Relaxed surfaces of ScHf2Si2Ge (Cmcm)

Miller indices refer to the conventional cell with roughly a = 3.8 Å, b = 29.6 Å, c = 3.7 Å. A slab's termination, or an adsorbate's site, needn't be the most stable one. Unless it was free, the lattice is the bulk crystal's, which may come from another functional.

A (010) slab (2 Ge, 4 Hf, 2 Sc and 4 Si atoms), relaxed in RPBE:
12
Lattice="3.7864 0 0 0 3.8193 0 0 0 28.2881" pbc="T T F"
Ge 0.947 0 7.492
Sc 2.84 1.91 8.039
Hf 0.947 0 10.275
Si 2.84 1.91 10.832
Si 0.947 1.91 12.482
Hf 2.84 0 13.088
Hf 0.947 1.91 15.2
Si 2.84 0 15.806
Si 0.947 0 17.456
Hf 2.84 1.91 18.013
Sc 0.947 0 20.249
Ge 2.84 1.91 20.796

A (010) slab with CO added as an adsorbate (1 C, 8 Ge, 16 Hf, 1 O, 8 Sc and 16 Si atoms), relaxed in RPBE with the first 24 atoms held:
50
Lattice="0 7.6386 0 -7.5727 -3.8193 0 0 0 28.2881" pbc="T T F"
Ge -6.626 0 6.242
Ge -2.84 0 6.242
Ge -6.626 3.819 6.242
Ge -2.84 3.819 6.242
Sc -4.733 -1.91 6.789
Sc -4.733 1.91 6.789
Sc -0.947 1.91 6.789
Sc -0.947 5.729 6.789
Hf -6.626 0 9.025
Hf -2.84 0 9.025
Hf -6.626 3.819 9.025
Hf -2.84 3.819 9.025
Si -4.733 -1.91 9.582
Si -4.733 1.91 9.582
Si -0.947 1.91 9.582
Si -0.947 5.729 9.582
Si -6.626 -1.91 11.232
Si -6.626 1.91 11.232
Si -2.84 1.91 11.232
Si -2.84 5.729 11.232
Hf -4.733 0 11.838
Hf -0.947 0 11.838
Hf -4.733 3.819 11.838
Hf -0.947 3.819 11.838
Hf -2.84 1.91 13.949
Hf -2.84 5.729 13.949
Hf -6.626 -1.909 13.951
Hf -6.626 1.911 13.951
Si -4.733 0.001 14.553
Si -0.943 0.001 14.558
Si -4.736 3.82 14.558
Si -0.946 3.82 14.553
Si -6.626 0.001 16.205
Si -2.84 0.001 16.201
Si -6.626 3.82 16.234
Si -2.839 3.82 16.201
Hf -4.733 -1.909 16.757
Hf -4.732 1.91 16.757
Hf -0.947 1.91 16.757
Hf -0.947 5.729 16.757
Sc -6.626 0 18.988
Sc -2.826 0 18.99
Sc -2.854 3.82 18.99
Sc -6.626 3.819 19.099
Ge -4.716 -1.885 19.538
Ge -4.716 1.886 19.538
Ge -0.964 1.934 19.538
Ge -0.964 5.705 19.538
C -6.626 3.814 21.406
O -6.626 3.811 22.557

A (010) slab with CO added as an adsorbate (1 C, 8 Ge, 16 Hf, 1 O, 8 Sc and 16 Si atoms), relaxed in RPBE with the first 24 atoms held:
50
Lattice="0 7.6386 0 -7.5727 -3.8193 0 0 0 28.2881" pbc="T T F"
Ge -6.626 0 6.242
Ge -2.84 0 6.242
Ge -6.626 3.819 6.242
Ge -2.84 3.819 6.242
Sc -4.733 -1.91 6.789
Sc -4.733 1.91 6.789
Sc -0.947 1.91 6.789
Sc -0.947 5.729 6.789
Hf -6.626 0 9.025
Hf -2.84 0 9.025
Hf -6.626 3.819 9.025
Hf -2.84 3.819 9.025
Si -4.733 -1.91 9.582
Si -4.733 1.91 9.582
Si -0.947 1.91 9.582
Si -0.947 5.729 9.582
Si -6.626 -1.91 11.232
Si -6.626 1.91 11.232
Si -2.84 1.91 11.232
Si -2.84 5.729 11.232
Hf -4.733 0 11.838
Hf -0.947 0 11.838
Hf -4.733 3.819 11.838
Hf -0.947 3.819 11.838
Hf -6.626 -1.91 13.947
Hf -6.626 1.91 13.949
Hf -2.845 1.91 13.948
Hf -2.835 5.729 13.948
Si -4.732 -0.004 14.557
Si -0.948 0.004 14.557
Si -4.732 3.823 14.557
Si -0.948 3.816 14.557
Si -6.626 0.004 16.2
Si -2.84 0 16.215
Si -6.626 3.815 16.2
Si -2.84 3.819 16.215
Hf -4.745 -1.91 16.745
Hf -0.935 1.91 16.745
Hf -4.73 1.91 16.768
Hf -0.949 5.729 16.768
Sc -6.626 0.034 18.972
Sc -2.84 0 19.023
Sc -6.626 3.785 18.972
Sc -2.84 3.819 19.023
Ge -4.72 1.91 19.522
Ge -0.959 5.729 19.522
Ge -4.702 -1.91 19.58
Ge -0.978 1.91 19.58
C -6.626 -1.91 20.636
O -6.626 -1.91 21.845
